Relaxed surfaces of PbCoFe2 (Cmcm)

Miller indices refer to the conventional cell with roughly a = 5.8 Å, b = 10.1 Å, c = 4.3 Å. A slab's termination, or an adsorbate's site, needn't be the most stable one. Unless it was free, the lattice is the bulk crystal's, which may come from another functional.

A (110) slab (6 Co, 12 Fe and 6 Pb atoms, net moment 44.7 μB), relaxed in r2SCAN:
24
Lattice="4.2677 0 0 0 5.7933 0 0 0 27.5905" pbc="T T F"
Pb 3.201 5.696 7.084
Fe 3.201 2.822 7.57
Fe 1.067 1.587 8.189
Co 1.067 3.986 8.178
Co 3.201 1.531 9.57
Fe 3.201 4.038 9.594
Fe 1.067 2.793 10.259
Pb 1.067 5.692 10.467
Pb 3.201 2.68 12.168
Fe 3.201 5.599 12.44
Co 1.067 1.032 13.093
Fe 1.067 4.361 13.067
Fe 3.201 0.991 14.524
Co 3.201 4.32 14.498
Fe 1.067 5.547 15.151
Pb 1.067 2.672 15.423
Pb 3.201 5.454 17.124
Fe 3.201 2.559 17.332
Fe 1.067 1.315 17.997
Co 1.067 3.821 18.021
Co 3.201 1.367 19.413
Fe 3.201 3.766 19.402
Fe 1.067 2.53 20.02
Pb 1.067 5.45 20.506

A (010) slab (6 Co, 12 Fe and 6 Pb atoms, net moment 45.1 μB), relaxed in r2SCAN:
24
Lattice="4.2677 0 0 0 5.6821 0 0 0 27.9542" pbc="T T F"
Pb 1.067 0 7.061
Co 1.067 2.841 7.635
Fe 3.201 1.629 8.22
Fe 3.201 4.053 8.22
Fe 1.067 1.614 9.637
Fe 1.067 4.068 9.637
Co 3.201 2.841 10.348
Pb 3.201 0 10.637
Pb 1.067 2.841 12.245
Co 1.067 0 12.557
Fe 3.201 1.202 13.277
Fe 3.201 4.48 13.277
Fe 1.067 1.202 14.677
Fe 1.067 4.48 14.677
Co 3.201 0 15.397
Pb 3.201 2.841 15.71
Pb 1.067 0 17.318
Co 1.067 2.841 17.606
Fe 3.201 1.614 18.317
Fe 3.201 4.068 18.317
Fe 1.067 1.629 19.734
Fe 1.067 4.053 19.734
Co 3.201 2.841 20.32
Pb 3.201 0 20.893

A (021) slab (8 Co, 16 Fe and 8 Pb atoms, net moment 60.9 μB), relaxed in r2SCAN:
32
Lattice="5.6821 0 0 2.841 6.6109 0 0 0 26.7273" pbc="T T F"
Fe 4.493 5.318 7.565
Fe 6.871 5.318 7.565
Pb 2.841 3.043 7.934
Pb 5.682 0.834 8.197
Co 5.682 3.574 8.797
Co 2.841 0.388 8.876
Fe 4.233 5.15 9.89
Fe 7.131 5.15 9.89
Fe 1.32 2.207 10.373
Fe 4.362 2.207 10.373
Co 5.682 0.326 11.471
Pb 2.841 0.143 11.612
Co 5.682 3.842 11.606
Pb 2.841 4.133 12.115
Fe 1.162 2.006 12.924
Fe 4.52 2.006 12.924
Fe 4.003 6.253 13.803
Fe 7.361 6.253 13.803
Pb 5.682 4.126 14.612
Pb 2.841 1.506 15.115
Co 2.841 4.417 15.121
Co 5.682 1.323 15.257
Fe 4.161 6.052 16.354
Fe 7.203 6.052 16.354
Fe 1.392 3.11 16.837
Fe 4.29 3.11 16.837
Co 2.841 1.26 17.851
Co 2.841 4.686 17.93
Pb 5.682 0.815 18.53
Pb 5.682 5.217 18.793
Fe 1.652 2.941 19.163
Fe 4.03 2.941 19.163

A (111) slab (8 Co, 16 Fe and 8 Pb atoms, net moment 60.9 μB), relaxed in r2SCAN with the first 12 atoms held:
32
Lattice="5.7933 0 0 2.7865 6.5372 0 0 0 26.6533" pbc="T T F"
Pb 5.898 2.362 11.452
Fe 2.988 2.175 11.613
Fe 5.812 5.218 11.808
Pb 2.903 5.032 11.968
Fe 1.811 0.592 12.978
Co 4.256 0.592 12.977
Co 1.758 3.05 13.676
Fe 4.202 3.051 13.676
Pb 5.898 5.148 14.685
Fe 2.988 4.961 14.846
Fe 3.026 1.467 15.04
Pb 5.91 1.28 15.201
Co 4.579 3.937 7.5
Fe 6.981 3.928 7.466
Pb 2.868 6.123 7.962
Pb 2.886 2.025 8.473
Fe 5.759 5.736 8.567
Fe 5.773 2.324 8.738
Fe 4.468 4.184 9.847
Co 7.145 4.226 9.819
Co 1.737 0.245 10.444
Fe 4.245 0.268 10.44
Fe 1.769 3.374 16.214
Co 4.276 3.398 16.209
Fe 4.332 5.995 16.806
Co 7.448 5.954 16.835
Fe 6.034 1.318 17.916
Fe 3.042 4.444 18.086
Pb 3.128 1.617 18.18
Pb 5.932 4.057 18.691
Co 4.221 6.242 19.153
Fe 7.613 6.252 19.188

A (221) slab (10 Co, 20 Fe and 10 Pb atoms, net moment 74.4 μB), relaxed in r2SCAN:
40
Lattice="5.7933 0 0 2.7865 9.8679 0 0 0 25.2744" pbc="T T F"
Pb 5.916 1.108 7.479
Fe 6.997 8.731 7.544
Co 4.613 8.721 7.584
Fe 2.997 0.894 8.125
Pb 2.911 7.177 8.997
Pb 5.904 4.785 9.32
Fe 5.81 7.588 9.281
Co 1.737 2.469 9.437
Fe 4.33 2.476 9.44
Co 7.214 9.653 9.728
Fe 2.976 4.516 9.839
Fe 4.429 9.612 9.768
Fe 3.022 1.419 11.098
Pb 5.917 1.352 11.453
Co 1.761 6.16 11.453
Fe 4.183 6.171 11.452
Co 4.259 3.628 11.635
Fe 1.809 3.64 11.672
Fe 2.985 8.342 11.901
Pb 5.913 8.457 11.89
Pb 5.894 5.03 13.384
Fe 3.028 5.145 13.373
Fe 4.205 9.847 13.603
Co 7.548 9.859 13.639
Pb 3.104 2.268 13.822
Co 4.252 7.327 13.822
Fe 7.624 7.317 13.823
Fe 5.998 2.2 14.176
Fe 3.038 8.971 15.435
Co 4.594 3.835 15.546
Fe 1.585 3.876 15.506
Fe 4.691 1.144 15.834
Co 1.49 1.15 15.837
Fe 5.997 5.899 15.993
Pb 5.903 8.703 15.955
Pb 3.103 6.311 16.278
Fe 6.024 2.726 17.149
Co 1.401 4.767 17.69
Fe 4.81 4.756 17.731
Pb 3.105 2.512 17.795

A (001) slab (6 Co, 12 Fe and 6 Pb atoms, net moment 45.6 μB), relaxed in r2SCAN:
24
Lattice="5.6821 0 0 2.841 5.0489 0 0 0 25.0893" pbc="T T F"
Pb 5.682 3.308 6.883
Fe 1.195 0.678 7.314
Fe 4.487 0.678 7.314
Co 2.841 3.647 7.328
Co 5.682 1.474 9.325
Pb 2.841 1.714 9.34
Fe 4.07 4.328 9.326
Fe 7.294 4.328 9.326
Fe 1.193 0.692 11.49
Fe 4.489 0.692 11.49
Pb 5.682 3.326 11.484
Co 2.841 3.618 11.482
Co 5.682 1.43 13.607
Pb 2.841 1.723 13.606
Fe 4.035 4.357 13.599
Fe 7.33 4.357 13.599
Pb 5.682 3.335 15.749
Fe 1.229 0.721 15.763
Fe 4.453 0.721 15.763
Co 2.841 3.575 15.765
Co 5.682 1.402 17.761
Fe 4.036 4.371 17.776
Fe 7.328 4.371 17.776
Pb 2.841 1.741 18.207

A (112) slab (12 Co, 24 Fe and 12 Pb atoms, net moment 90.9 μB), relaxed in r2SCAN with the first 20 atoms held:
48
Lattice="5.7933 0 0 -0.2204 10.7842 0 0 0 26.7348" pbc="T T F"
Co 1.537 8.993 11.13
Fe 3.982 8.994 11.129
Co 1.249 2.31 11.686
Fe 4.598 2.309 11.686
Fe 2.806 7.074 11.957
Pb -0.104 6.848 12.054
Pb -0.116 10.692 12.721
Fe 2.767 10.466 12.819
Fe 1.195 4.446 13.089
Co 4.544 4.446 13.089
Fe 1.591 8.546 13.646
Co 4.036 8.547 13.646
Fe 0.019 2.526 13.916
Pb 2.903 2.3 14.014
Pb 2.891 6.144 14.681
Fe -0.019 5.918 14.778
Co 1.537 10.682 15.049
Fe 3.982 10.683 15.049
Co 1.249 3.999 15.605
Fe 4.598 3.998 15.605
Co 1.571 7.029 7.494
Fe 3.995 7.045 7.467
Pb 5.666 4.825 7.756
Fe 2.779 5.177 8.26
Pb -0.142 9.031 8.602
Fe 2.746 8.484 9.023
Fe 1.163 2.787 9.284
Co 4.546 2.783 9.299
Pb 2.881 0.591 9.819
Fe 1.436 6.617 9.798
Co 4.15 6.662 9.793
Fe 5.775 0.823 10.056
Fe -0.03 4.29 10.807
Pb 2.888 4.398 10.852
Pb -0.102 8.594 15.883
Fe 2.816 8.702 15.928
Fe 3.025 1.385 16.678
Pb 0.126 1.617 16.916
Co 4.43 6.33 16.942
Fe 1.351 6.375 16.936
Co 4.033 10.21 17.436
Fe 1.624 10.205 17.451
Fe 0.041 4.509 17.712
Pb 2.929 3.961 18.133
Fe 0.008 7.815 18.475
Pb 2.914 8.167 18.979
Co 1.216 5.963 19.241
Fe 4.585 5.947 19.268

A (113) slab (16 Co, 32 Fe and 16 Pb atoms, net moment 121.3 μB), relaxed in r2SCAN with the first 28 atoms held:
64
Lattice="5.7933 0 0 2.5661 15.4566 0 0 0 26.4303" pbc="T T F"
Fe 1.591 6.145 11.017
Co 4.036 6.146 11.017
Co 4.324 12.846 11.312
Fe 6.768 12.846 11.312
Pb 2.891 3.632 11.739
Fe 5.774 3.395 11.807
Fe 5.592 10.837 11.889
Pb 2.682 10.6 11.957
Co 1.249 1.387 12.384
Fe 4.598 1.386 12.384
Co 1.537 8.086 12.679
Fe 3.982 8.087 12.679
Pb 2.67 14.329 13.106
Fe 5.554 14.092 13.174
Pb 5.689 5.841 13.324
Fe 2.806 6.078 13.256
Fe 4.377 12.083 13.751
Co 6.822 12.084 13.751
Fe 1.195 3.327 14.046
Co 4.544 3.327 14.047
Fe 2.767 9.333 14.541
Pb 5.677 9.57 14.473
Fe 5.812 1.318 14.624
Pb 2.903 1.081 14.692
Fe 1.591 7.324 15.118
Co 4.036 7.324 15.118
Co 4.324 14.024 15.414
Fe 6.768 14.025 15.414
Pb 2.656 9.131 7.44
Fe 6.784 11.377 7.43
Co 4.356 11.358 7.456
Fe 5.565 9.426 7.984
Co 1.53 6.904 8.708
Fe 3.974 6.92 8.69
Pb 2.644 13.207 8.813
Pb 5.664 4.583 8.928
Fe 5.531 12.607 9.156
Fe 2.783 4.914 9.263
Fe 4.222 10.656 9.691
Co 6.936 10.703 9.688
Fe 1.164 2.191 10.048
Co 4.569 2.181 10.068
Pb 5.455 15.387 10.316
Fe 2.76 8.214 10.389
Pb 5.679 8.319 10.453
Fe 5.786 0.141 10.575
Fe 5.801 4.572 15.855
Pb 2.68 11.851 15.977
Fe 5.599 11.956 16.042
Pb 2.904 4.783 16.114
Co 1.225 2.532 16.363
Fe 4.629 2.522 16.382
Fe 4.137 9.514 16.74
Co 7.216 9.467 16.742
Fe 5.576 15.256 17.167
Fe 2.828 7.563 17.274
Pb 0.129 0.13 17.502
Pb 5.716 6.963 17.617
Fe 4.385 13.25 17.741
Co 6.83 13.266 17.722
Fe 2.794 10.744 18.447
Fe 1.575 8.793 19.001
Co 4.004 8.812 18.974
Pb 5.703 11.039 18.991
